Relaxed structures from a DFT study of a Ga vacancy near the interface of Al2O3 on GaN(0001)

They can include metastable forms and reference structures, such as a clean host or a free molecule. Learned potentials proposed many of the starting structures, and made any amorphous part.

A periodic cell (Al52Ga74H4N75O79, charge +1), relaxed in r2SCAN:
284
Lattice="11.4785 0 0 -0.4415 11.47 0 -0.3313 -0.3754 23.6772" pbc="T T T"
N 0.796 10.077 0.041
N 8.742 2.444 0.116
N 2.53 3.999 0.081
N 10.955 4.778 0.131
N 7.862 5.485 0.053
N 6.538 0.152 0.247
N 0.34 1.674 0.189
N 4.76 6.257 0.192
N 6.961 8.53 0.174
N 3.909 9.357 0.2
N 1.689 7.055 0.258
N 10.041 7.819 0.312
N 9.153 10.871 0.296
Ga 5.162 1.472 0.674
Ga 2.163 2.187 0.697
Ga 7.358 3.726 0.671
Ga 2.546 10.619 0.746
Ga 10.48 2.995 0.762
Ga 4.316 4.46 0.761
Ga 1.23 5.236 0.799
Ga 9.573 5.988 0.81
Ga 6.566 6.729 0.808
Ga 3.487 7.564 0.831
Ga 0.344 8.347 0.836
Ga 10.966 11.324 0.797
Ga 8.3 0.716 0.853
Ga 8.675 9.068 0.908
Ga 5.673 9.806 0.851
N 5.192 1.431 2.67
N 2.118 2.196 2.67
N 10.513 2.957 2.715
N 7.411 3.707 2.686
N 4.317 4.486 2.722
N 1.238 5.257 2.744
N 2.539 10.618 2.714
N 10.951 11.361 2.742
N 8.29 0.673 2.782
N 9.617 5.994 2.775
N 6.562 6.741 2.798
N 3.447 7.557 2.765
N 0.351 8.32 2.775
N 8.706 9.069 2.836
N 5.659 9.824 2.793
Ga 3.436 0.932 3.338
Ga 0.363 1.683 3.348
Ga 5.643 3.209 3.324
Ga 6.51 0.168 3.367
Ga 8.744 2.458 3.36
Ga 2.559 3.971 3.356
Ga 10.962 4.729 3.376
Ga 7.867 5.45 3.41
Ga 4.778 6.269 3.412
Ga 1.68 7.039 3.392
Ga 10.055 7.793 3.387
Ga 3.867 9.352 3.373
Ga 0.795 10.103 3.399
Ga 9.177 10.865 3.399
Ga 6.947 8.517 3.486
N 6.512 0.193 5.319
N 3.435 0.948 5.303
N 0.357 1.68 5.311
N 8.756 2.461 5.32
N 5.688 3.269 5.291
N 2.54 3.975 5.321
N 10.95 4.732 5.334
N 4.667 6.29 5.32
N 1.638 7.05 5.342
N 10.015 7.761 5.345
N 3.848 9.373 5.329
N 0.769 10.094 5.348
N 6.953 8.627 5.418
N 9.183 10.874 5.353
Ga 7.483 3.846 5.847
Ga 8.282 0.68 5.948
Ga 5.203 1.478 5.932
Ga 4.328 4.526 5.897
Ga 9.532 5.949 5.886
Ga 3.424 7.58 5.926
Ga 11.388 -0.088 5.982
Ga 2.107 2.201 5.961
Ga 10.524 2.947 5.958
Ga 1.231 5.266 5.967
Ga 0.315 8.304 5.975
Ga 8.73 9.079 5.968
Ga 5.608 9.879 5.953
Ga 2.532 10.64 5.966
N 6.601 6.842 6.422
N 6.478 6.963 7.623
N 7.412 3.778 7.835
N -0.075 -0.08 7.944
N 8.284 0.681 7.909
N 5.167 1.484 7.884
N 2.091 2.211 7.929
N 10.521 2.961 7.926
N 4.307 4.521 7.857
N 1.217 5.277 7.949
N 9.587 6.033 7.868
N 3.402 7.611 7.893
N 0.326 8.326 7.935
N 8.771 9.112 7.928
N 5.599 9.931 7.91
N 2.519 10.649 7.921
Ga 8.746 2.455 8.51
Ga 5.635 3.257 8.479
Ga 2.554 3.977 8.535
Ga 4.605 6.281 8.487
Ga 7 8.823 8.538
Ga 3.84 9.395 8.547
Ga 6.496 0.256 8.555
Ga 3.416 0.949 8.578
Ga 0.351 1.679 8.627
Ga 10.921 4.751 8.554
Ga 7.972 5.409 8.611
Ga 1.645 7.076 8.571
Ga 10.057 7.8 8.579
Ga 0.781 10.098 8.61
Ga 9.208 10.915 8.579
N 8.735 2.479 10.449
N 5.637 3.273 10.405
N 4.798 6.344 10.369
N 6.983 8.686 10.429
N 6.485 0.27 10.5
N 3.396 0.943 10.533
N 2.603 3.995 10.494
N 10.869 4.763 10.531
N 7.809 5.556 10.504
N 10.066 7.761 10.529
N 3.847 9.395 10.481
N 9.213 10.904 10.524
N 0.343 1.652 10.621
N 1.697 7.044 10.551
N 0.795 10.033 10.574
Ga 1.222 5.231 10.999
Ga 10.472 2.944 11.135
Ga 7.384 3.718 11.055
Ga 4.381 4.565 11.06
Ga 6.51 6.896 11.063
Ga 3.483 7.612 11.083
Ga 8.784 9.127 11.096
Ga 5.615 9.952 11.069
Ga 8.279 0.694 11.169
Ga 5.141 1.54 11.162
Ga 2.122 2.23 11.206
Ga 2.528 10.633 11.211
Ga 9.552 6.039 11.29
Ga 0.34 8.254 11.256
Ga -0.511 11.289 11.305
H 8.321 0.668 12.701
O 1.088 5.046 12.824
O 6.601 7.404 12.814
O 4.794 1.964 12.927
O 7.32 3.392 12.868
O 4.782 4.798 12.889
O 3.899 7.507 12.868
O 9.079 8.971 12.915
O 5.339 10.007 12.878
O 1.836 2.474 13.037
O 10.389 3.018 13.064
O 9.034 6.131 13.122
O -0.247 10.721 13.092
O 2.557 10.841 13.088
O 0.223 7.862 13.153
Al 5.603 3.325 13.744
Al 8.153 7.68 13.671
Al 0.502 3.607 13.791
Al 5.305 8.391 13.81
Al 8.725 2.905 13.885
Al 4.03 6.071 13.911
Al 0.836 6.39 13.94
Al 4.161 10.9 13.946
Al 10.575 9.215 14.077
Al 1.133 11.149 14.314
Al 2.839 2.416 14.526
O 8.653 1.331 14.743
O 2.432 6.208 14.747
O -0.287 5.233 14.821
O 6.969 8.626 14.845
Al 9.341 5.736 14.919
O 5.533 0.483 15.004
O 4.118 3.623 14.979
O 5.093 6.865 15.042
O 4.255 9.424 14.97
O 9.643 7.627 15.089
O 0.417 0.792 15.179
O 3.047 0.753 15.205
O 6.653 2.982 15.215
O 8.978 4.018 15.18
O 0.706 9.627 15.227
O 9.441 10.252 15.213
Al 10.144 0.51 15.374
O 1.358 3.155 15.352
Al 7.025 1.177 15.59
O 7.529 5.945 15.637
Al 7.96 9.645 15.944
Al 6.504 7.321 16.125
Al 7.46 4.225 16.286
Al 4.502 0.85 16.5
Al 2.423 6.507 16.499
Al 0.624 1.99 16.641
Al -0.15 5.08 16.634
O 7.252 11.098 16.557
Al 4.337 3.977 16.719
Al 4.074 9.168 16.665
O 10.32 1.466 16.837
O 2.592 8.228 16.835
O 0.738 6.537 16.861
Al 0.971 9.09 16.887
O 9.73 5.828 16.95
Al 9.619 7.612 17.028
O 7.967 8.27 17.075
O 6.15 1.448 17.205
O 3.81 2.379 17.267
O 5.329 8.054 17.344
O 5.919 4.533 17.358
O 3.217 5.222 17.403
O 10.757 8.913 17.432
O 0.016 3.574 17.51
O 3.98 10.763 17.458
O 8.5 3.825 17.77
Al 9.541 2.456 18.037
Al 7.139 0.367 18.082
O 1.511 1.397 18.116
O 1.55 9.853 18.471
Al 9.057 5.363 18.7
O 8.488 1.183 18.766
Al 3.296 2.322 18.962
O 9.693 7.221 18.996
Al 5.071 7.677 19.063
Al 10.267 9.312 19.118
Al 1.53 -0.021 19.205
Al 5.888 4.638 19.192
O 5.903 10.793 19.256
O -0.635 11.027 19.307
Al 0.308 3.475 19.388
O 2.137 3.68 19.355
Al 2.924 5.326 19.381
O 4.644 6.009 19.411
O 3.743 8.812 19.417
O 8.676 10.12 19.369
Al 4.088 10.653 19.366
O 10.558 2.203 19.502
O 10.701 4.964 19.451
O 1.664 6.643 19.451
O 3.393 0.605 19.599
Al 9.858 0.502 19.69
O 4.809 3.268 19.664
O 7.53 5.204 19.707
Al 1.939 8.447 19.652
Al -0.204 6.67 19.826
O 6.493 8.091 19.945
Al 7.106 9.686 19.882
O 0.107 8.506 20.082
O 1.578 -0.286 21.139
O 6.73 2.081 21.347
O 0.535 3.625 21.314
O 3.045 5.141 21.311
O 3.974 10.616 21.328
O 9.321 0.621 21.423
O 5.801 4.767 21.541
O 2.038 8.644 21.474
O 3.407 2.284 21.556
Al 5.237 2.935 21.55
O 8.959 3.852 21.589
O 10.778 6.316 21.567
Al 3.163 0.454 21.678
Al 7.598 5.124 21.651
O 8.017 6.912 21.738
O 7.233 9.748 21.654
O 4.826 7.635 21.755
O 10.023 9.252 21.754
Al 0.474 9.585 21.768
Al 8.344 2.125 21.903
Al 2.236 3.642 21.867
Al 10.605 4.515 21.923
Al 6.625 8.057 21.903
Al 4.478 5.89 22.005
Al 3.662 8.999 22.021
Al 9.623 7.519 22.16
Al 8.76 10.466 22.152
H -0.011 1.274 22.845
H 6.24 -0.264 22.903
H 1.359 6.711 22.915
N 3.095 0.502 23.654
N 5.263 2.855 23.661

A periodic cell (Al52Ga74H4N75O79, charge +1), relaxed in r2SCAN:
284
Lattice="11.4785 0 0 -0.4415 11.47 0 -0.3313 -0.3754 23.6772" pbc="T T T"
N 0.783 10.084 0.04
N 8.722 2.453 0.119
N 2.509 4 0.08
N 10.932 4.784 0.13
N 7.837 5.5 0.059
N 6.526 0.159 0.247
N 0.319 1.682 0.192
N 4.733 6.257 0.182
N 6.946 8.537 0.174
N 3.896 9.355 0.205
N 1.671 7.058 0.26
N 10.028 7.829 0.304
N 9.139 10.879 0.297
Ga 5.15 1.477 0.673
Ga 2.144 2.185 0.693
Ga 7.341 3.738 0.687
Ga 4.295 4.461 0.748
Ga 2.534 10.621 0.744
Ga 10.458 3.004 0.77
Ga 1.204 5.237 0.796
Ga 9.553 6.001 0.816
Ga 6.529 6.74 0.809
Ga 3.47 7.562 0.825
Ga 0.326 8.354 0.832
Ga 10.952 11.33 0.798
Ga 8.287 0.727 0.858
Ga 8.663 9.074 0.906
Ga 5.663 9.815 0.85
N 5.177 1.437 2.669
N 2.097 2.188 2.667
N 10.488 2.968 2.724
N 7.384 3.736 2.688
N 4.28 4.476 2.721
N 1.204 5.257 2.739
N 2.535 10.613 2.713
N 10.941 11.366 2.743
N 8.277 0.688 2.787
N 9.584 6.017 2.766
N 6.471 6.769 2.799
N 3.418 7.549 2.775
N 0.34 8.329 2.769
N 8.694 9.075 2.833
N 5.648 9.838 2.79
Ga 3.424 0.93 3.333
Ga 5.634 3.212 3.323
Ga 2.516 3.961 3.345
Ga 6.5 0.178 3.37
Ga 0.338 1.691 3.352
Ga 8.711 2.485 3.372
Ga 10.915 4.748 3.383
Ga 7.809 5.51 3.421
Ga 4.709 6.244 3.412
Ga 1.643 7.035 3.382
Ga 10.045 7.8 3.392
Ga 3.865 9.35 3.366
Ga 0.787 10.109 3.396
Ga 9.165 10.874 3.4
Ga 6.935 8.528 3.484
N 6.503 0.201 5.326
N 3.427 0.921 5.299
N 0.349 1.696 5.315
N 8.731 2.462 5.334
N 5.623 3.278 5.29
N 2.53 3.977 5.307
N 10.943 4.746 5.341
N 7.901 5.485 5.337
N 1.657 7.031 5.334
N 10.082 7.811 5.348
N 3.881 9.303 5.325
N 0.794 10.105 5.344
N 6.993 8.64 5.408
N 9.196 10.885 5.352
Ga 4.301 4.621 5.818
Ga 8.288 0.675 5.95
Ga 5.175 1.48 5.932
Ga 7.403 3.763 5.931
Ga 9.606 6.034 5.948
Ga 3.468 7.475 5.868
Ga 5.638 9.868 5.948
Ga -0.078 -0.08 5.981
Ga 2.11 2.194 5.957
Ga 10.502 2.963 5.964
Ga 1.216 5.25 5.963
Ga 0.357 8.325 5.978
Ga 8.763 9.086 5.965
Ga 2.557 10.607 5.962
N 6.471 6.839 6.437
N 6.639 6.884 7.637
N 4.335 4.538 7.8
N 3.454 7.575 7.845
N -0.047 -0.084 7.944
N 8.303 0.667 7.914
N 5.178 1.474 7.884
N 2.114 2.204 7.924
N 10.531 2.957 7.936
N 7.424 3.74 7.897
N 1.237 5.266 7.945
N 9.642 6.038 7.916
N 0.368 8.323 7.937
N 8.813 9.107 7.929
N 5.634 9.906 7.906
N 2.552 10.629 7.914
Ga 8.761 2.438 8.536
Ga 5.64 3.249 8.48
Ga 2.578 3.975 8.514
Ga 4.624 6.259 8.514
Ga 7.05 8.815 8.539
Ga 3.873 9.371 8.527
Ga 6.514 0.244 8.551
Ga 3.433 0.935 8.575
Ga 0.368 1.679 8.625
Ga 10.943 4.742 8.574
Ga 7.991 5.417 8.588
Ga 1.678 7.062 8.556
Ga 10.099 7.799 8.599
Ga 0.81 10.094 8.611
Ga 9.235 10.913 8.581
N 5.644 3.268 10.405
N 4.822 6.335 10.381
N 7.01 8.677 10.429
N 6.5 0.261 10.496
N 3.412 0.933 10.529
N 8.754 2.462 10.473
N 2.626 3.99 10.48
N 10.893 4.751 10.547
N 7.833 5.547 10.497
N 1.725 7.037 10.54
N 10.094 7.76 10.544
N 3.867 9.379 10.464
N 9.235 10.899 10.526
N 0.364 1.647 10.621
N 0.818 10.027 10.574
Ga 7.4 3.714 11.048
Ga 1.245 5.224 11
Ga 10.491 2.934 11.146
Ga 4.395 4.554 11.072
Ga 6.543 6.885 11.064
Ga 3.503 7.605 11.087
Ga 8.81 9.123 11.102
Ga 5.635 9.94 11.061
Ga 8.293 0.678 11.18
Ga 5.156 1.532 11.16
Ga 2.141 2.224 11.202
Ga 2.55 10.623 11.207
Ga 9.57 6.031 11.289
Ga 0.367 8.249 11.26
Ga -0.488 11.285 11.304
H 8.314 0.62 12.711
O 1.113 5.046 12.827
O 6.614 7.399 12.814
O 4.805 1.964 12.922
O 7.329 3.387 12.865
O 4.794 4.796 12.894
O 3.908 7.5 12.871
O 9.091 8.971 12.921
O 5.347 9.995 12.869
O 1.849 2.477 13.033
O 10.402 3.014 13.073
O 9.047 6.13 13.124
O -0.232 10.719 13.092
O 2.571 10.835 13.085
O 0.243 7.861 13.155
Al 5.614 3.321 13.743
Al 8.166 7.678 13.674
Al 0.514 3.608 13.792
Al 5.317 8.382 13.809
Al 8.733 2.907 13.886
Al 4.038 6.065 13.918
Al 0.848 6.389 13.944
Al 4.176 10.89 13.939
Al 10.587 9.216 14.08
Al 1.144 11.151 14.316
Al 2.845 2.415 14.526
O 8.657 1.331 14.74
O -0.278 5.231 14.82
O 2.442 6.208 14.754
O 6.977 8.625 14.844
Al 9.349 5.734 14.92
O 5.536 0.481 14.998
O 4.124 3.623 14.979
O 5.103 6.862 15.043
O 4.266 9.418 14.968
O 9.65 7.626 15.091
O 0.423 0.792 15.179
O 3.048 0.753 15.204
O 6.659 2.981 15.214
O 8.982 4.018 15.182
O 0.713 9.628 15.229
O 9.447 10.254 15.214
Al 10.149 0.512 15.372
O 1.366 3.154 15.352
Al 7.028 1.175 15.586
O 7.535 5.945 15.639
Al 7.966 9.646 15.942
Al 6.511 7.322 16.128
Al 7.461 4.226 16.285
Al 4.502 0.848 16.495
Al 2.426 6.508 16.505
Al 0.627 1.992 16.64
Al -0.146 5.083 16.635
O 7.252 11.097 16.554
Al 4.337 3.975 16.72
Al 4.078 9.167 16.663
O 10.323 1.47 16.834
O 2.596 8.229 16.836
O 0.739 6.542 16.859
Al 0.972 9.088 16.889
O 9.734 5.828 16.95
Al 9.621 7.612 17.028
O 7.969 8.271 17.074
O 6.148 1.446 17.199
O 3.808 2.376 17.263
O 5.33 8.054 17.345
O 5.917 4.533 17.357
O 3.214 5.219 17.406
O 10.757 8.914 17.432
O 0.02 3.577 17.509
O 3.977 10.763 17.455
O 8.498 3.826 17.77
Al 9.537 2.456 18.034
Al 7.135 0.365 18.078
O 1.514 1.398 18.117
O 1.546 9.853 18.473
Al 9.05 5.364 18.7
O 8.483 1.183 18.761
Al 3.28 2.318 18.954
O 9.687 7.224 18.994
Al 5.065 7.679 19.063
Al 10.261 9.315 19.117
Al 1.525 -0.022 19.206
Al 5.88 4.639 19.192
O 5.897 10.795 19.255
O -0.641 11.031 19.304
Al 0.299 3.48 19.389
O 2.126 3.68 19.357
O 10.693 4.966 19.45
Al 2.917 5.324 19.38
O 4.636 6.012 19.414
O 3.737 8.813 19.419
O 8.669 10.122 19.368
Al 4.083 10.653 19.365
O 10.552 2.205 19.499
O 1.657 6.644 19.45
O 3.388 0.605 19.6
Al 9.851 0.506 19.691
O 4.795 3.272 19.661
O 7.521 5.208 19.706
Al 1.933 8.448 19.655
Al -0.211 6.672 19.826
O 6.485 8.095 19.947
Al 7.1 9.688 19.882
O 0.1 8.508 20.083
O 1.57 -0.284 21.137
O 6.713 2.079 21.346
O 0.519 3.629 21.314
O 3.031 5.141 21.308
O 3.966 10.616 21.331
O 9.309 0.628 21.423
Al 5.223 2.937 21.548
O 5.788 4.768 21.538
O 2.029 8.646 21.477
O 3.394 2.286 21.558
O 8.941 3.857 21.59
O 10.766 6.32 21.565
Al 3.155 0.456 21.677
Al 7.583 5.13 21.656
O 8.005 6.916 21.736
O 7.224 9.753 21.654
O 4.816 7.638 21.755
O 10.013 9.261 21.751
Al 0.463 9.589 21.768
Al 8.326 2.13 21.908
Al 2.22 3.642 21.864
Al 10.588 4.519 21.924
Al 6.616 8.062 21.904
Al 4.465 5.893 21.995
Al 3.653 9 22.024
Al 9.612 7.526 22.155
Al 8.749 10.474 22.155
H -0.038 1.285 22.847
H 6.232 -0.255 22.903
H 1.344 6.714 22.916
N 3.081 0.504 23.654
N 5.248 2.861 23.661

A periodic cell (Al52Ga74H4N75O79, charge +1), relaxed in r2SCAN:
284
Lattice="11.4785 0 0 -0.4415 11.47 0 -0.3313 -0.3754 23.6772" pbc="T T T"
N 5.568 3.233 0.009
N 0.771 10.083 0.046
N 8.7 2.455 0.14
N 2.49 3.996 0.082
N 10.906 4.787 0.142
N 7.817 5.501 0.081
N 0.299 1.679 0.198
N 4.71 6.25 0.181
N 6.932 8.529 0.191
N 3.888 9.351 0.217
N 6.513 0.148 0.272
N 1.653 7.055 0.261
N 10.006 7.826 0.329
N 9.119 10.874 0.314
Ga 5.137 1.472 0.683
Ga 2.128 2.18 0.693
Ga 7.323 3.745 0.705
Ga 2.523 10.618 0.747
Ga 10.442 3.004 0.779
Ga 4.274 4.456 0.756
Ga 1.185 5.234 0.796
Ga 9.527 5.999 0.837
Ga 6.495 6.731 0.81
Ga 3.452 7.554 0.829
Ga 0.314 8.354 0.834
Ga 10.937 11.326 0.805
Ga 8.272 0.727 0.875
Ga 8.642 9.07 0.926
Ga 5.651 9.802 0.87
N 5.175 1.426 2.683
N 2.078 2.175 2.668
N 10.47 2.969 2.734
N 7.37 3.769 2.739
N 4.252 4.465 2.725
N 1.174 5.254 2.741
N 2.529 10.609 2.717
N 8.265 0.699 2.807
N 9.54 6.022 2.812
N 6.408 6.756 2.806
N 3.393 7.542 2.772
N 0.324 8.332 2.769
N 5.651 9.812 2.828
N 10.923 11.359 2.752
N 8.662 9.068 2.869
Ga 3.414 0.926 3.339
Ga 5.609 3.21 3.329
Ga 2.486 3.95 3.345
Ga 6.493 0.164 3.386
Ga 0.32 1.687 3.36
Ga 8.695 2.501 3.388
Ga 10.892 4.748 3.393
Ga 7.757 5.556 3.434
Ga 1.622 7.032 3.383
Ga 10.044 7.81 3.409
Ga 3.848 9.335 3.369
Ga 0.78 10.11 3.402
Ga 9.149 10.877 3.413
Ga 4.646 6.224 3.475
Ga 6.917 8.48 3.483
N 6.523 0.119 5.338
N 3.432 0.921 5.3
N 0.322 1.694 5.32
N 8.688 2.543 5.347
N 5.616 3.274 5.289
N 2.487 3.963 5.3
N 10.883 4.765 5.347
N 1.644 7.021 5.327
N 3.89 9.276 5.319
N 0.802 10.116 5.346
N 10.12 7.837 5.352
N 9.162 10.878 5.363
N 7.736 5.817 5.495
N 7.038 8.293 5.515
Ga 4.259 4.595 5.823
Ga 5.188 1.448 5.943
Ga 3.453 7.451 5.87
Ga -0.084 -0.084 5.999
Ga 8.278 0.704 5.973
Ga 2.097 2.183 5.971
Ga 10.489 2.973 5.989
Ga 7.345 3.831 5.979
Ga 1.19 5.248 5.976
Ga 9.637 6.099 6.01
N 6.721 6.871 6.036
Ga 0.392 8.337 5.999
Ga 8.814 9.075 6.019
Ga 5.637 9.78 5.985
Ga 2.57 10.606 5.97
N 6.688 6.861 7.596
N 4.353 4.545 7.78
N 3.486 7.561 7.823
N 8.323 0.686 7.917
N 5.206 1.463 7.88
N 2.132 2.21 7.926
N 10.545 2.962 7.942
N 7.443 3.77 7.899
N 1.249 5.263 7.939
N 9.684 6.048 7.936
N 0.411 8.324 7.944
N 8.85 9.119 7.946
N 5.675 9.879 7.903
N 2.577 10.63 7.911
N -0.032 -0.081 7.951
Ga 4.858 6.319 8.356
Ga 6.542 0.217 8.547
Ga 8.765 2.468 8.541
Ga 5.655 3.255 8.467
Ga 2.613 3.996 8.509
Ga 7.922 5.547 8.505
Ga 7.06 8.652 8.465
Ga 3.898 9.355 8.512
Ga 3.454 0.938 8.577
Ga 0.386 1.685 8.633
Ga 10.953 4.749 8.59
Ga 1.733 7.05 8.553
Ga 10.141 7.809 8.615
Ga 0.835 10.097 8.619
Ga 9.241 10.915 8.594
N 4.869 6.343 10.295
N 5.666 3.269 10.387
N 7.038 8.665 10.392
N 3.89 9.378 10.447
N 6.521 0.255 10.485
N 3.434 0.935 10.526
N 8.77 2.469 10.471
N 2.648 3.995 10.472
N 7.857 5.559 10.462
N 1.752 7.035 10.534
N 9.254 10.908 10.533
N 0.385 1.653 10.623
N 10.916 4.752 10.553
N 10.125 7.768 10.551
N 0.842 10.033 10.577
Ga 7.423 3.741 11.022
Ga 4.428 4.586 11.015
Ga 1.269 5.226 10.997
Ga 6.565 6.884 11.042
Ga 3.552 7.583 11.035
Ga 5.671 9.922 11.027
Ga 5.184 1.536 11.146
Ga 10.507 2.938 11.143
Ga 8.82 9.123 11.084
Ga 8.307 0.686 11.176
Ga 2.167 2.233 11.201
Ga 2.58 10.621 11.204
Ga 9.578 6.032 11.265
Ga 0.398 8.249 11.258
Ga -0.468 11.289 11.304
H 8.319 0.641 12.708
O 7.342 3.406 12.848
O 1.123 5.05 12.825
O 6.632 7.396 12.799
O 3.931 7.486 12.835
O 5.374 9.982 12.843
O 4.842 1.95 12.911
O 4.798 4.793 12.861
O 9.106 8.981 12.911
O 1.859 2.484 13.035
O 10.41 3.014 13.072
O 9.06 6.135 13.113
O -0.213 10.73 13.094
O 2.594 10.844 13.087
O 0.259 7.873 13.158
Al 5.625 3.328 13.712
Al 8.181 7.684 13.653
Al 0.517 3.615 13.785
Al 5.332 8.367 13.78
Al 8.737 2.91 13.873
Al 4.046 6.057 13.892
Al 0.857 6.394 13.937
Al 4.212 10.874 13.908
Al 10.6 9.228 14.067
Al 1.159 11.164 14.319
Al 2.838 2.432 14.535
O 8.657 1.337 14.741
O 2.453 6.215 14.742
O -0.276 5.239 14.814
O 6.987 8.62 14.832
Al 9.352 5.735 14.903
O 4.283 9.408 14.946
O 5.532 0.471 14.993
O 4.124 3.638 14.964
O 5.111 6.853 15.025
O 9.655 7.624 15.088
O 0.422 0.802 15.18
O 3.033 0.775 15.218
O 6.655 2.984 15.2
O 8.986 4.019 15.176
O 0.723 9.642 15.234
O 9.454 10.257 15.211
Al 10.15 0.517 15.37
O 1.357 3.17 15.357
Al 7.022 1.178 15.574
O 7.543 5.943 15.644
Al 7.97 9.646 15.929
Al 6.514 7.321 16.112
Al 7.463 4.224 16.274
Al 4.494 0.846 16.481
Al 2.434 6.511 16.491
O 7.25 11.094 16.546
Al 0.623 1.997 16.639
Al -0.141 5.084 16.626
Al 4.085 9.167 16.64
Al 4.337 3.98 16.706
O 10.321 1.47 16.839
O 2.603 8.232 16.832
O 0.749 6.542 16.851
Al 0.976 9.087 16.888
O 9.742 5.828 16.962
Al 9.622 7.611 17.012
O 7.973 8.277 17.07
O 6.143 1.444 17.189
O 3.806 2.383 17.255
O 5.33 8.05 17.336
O 5.915 4.532 17.351
O 3.213 5.22 17.406
O 10.762 8.906 17.435
O 3.972 10.758 17.445
O 0.016 3.584 17.519
O 8.492 3.825 17.769
Al 9.527 2.45 18.036
Al 7.127 0.359 18.067
O 1.514 1.403 18.123
O 1.543 9.85 18.48
Al 9.044 5.365 18.697
O 8.474 1.175 18.762
Al 3.26 2.314 18.937
O 9.681 7.228 19.006
Al 5.06 7.677 19.053
Al 10.251 9.306 19.114
Al 1.515 -0.024 19.208
Al 5.871 4.635 19.178
O 5.889 10.793 19.25
O -0.651 11.028 19.304
Al 0.285 3.481 19.394
O 2.115 3.678 19.366
Al 2.906 5.324 19.375
O 4.63 6.011 19.418
O 3.732 8.808 19.425
O 8.663 10.117 19.391
Al 4.073 10.649 19.355
O 10.54 2.202 19.505
O 10.675 4.964 19.477
O 1.642 6.644 19.458
O 3.383 0.604 19.603
Al 9.84 0.501 19.699
O 4.785 3.271 19.661
O 7.51 5.203 19.709
Al 1.926 8.447 19.662
Al -0.226 6.674 19.84
Al 7.087 9.688 19.889
O 6.472 8.094 19.953
O 0.09 8.514 20.099
O 1.561 -0.284 21.141
O 0.504 3.626 21.326
O 3.017 5.14 21.308
O 3.96 10.615 21.336
O 9.295 0.627 21.437
O 6.696 2.071 21.362
Al 5.208 2.936 21.54
O 2.022 8.644 21.486
O 3.389 2.285 21.571
O 8.921 3.853 21.606
O 5.776 4.762 21.554
O 10.753 6.323 21.583
Al 3.149 0.454 21.675
Al 7.567 5.127 21.651
O 7.206 9.75 21.666
O 7.99 6.911 21.751
O 4.807 7.635 21.769
O 9.998 9.255 21.776
Al 0.452 9.586 21.768
Al 8.308 2.126 21.922
Al 2.209 3.64 21.862
Al 10.571 4.519 21.926
Al 6.601 8.059 21.91
Al 4.45 5.89 21.994
Al 3.646 9 22.03
Al 9.594 7.523 22.174
Al 8.733 10.469 22.166
H 6.218 -0.274 22.928
H -0.061 1.282 22.854
H 1.326 6.71 22.917
N 3.071 0.501 23.659
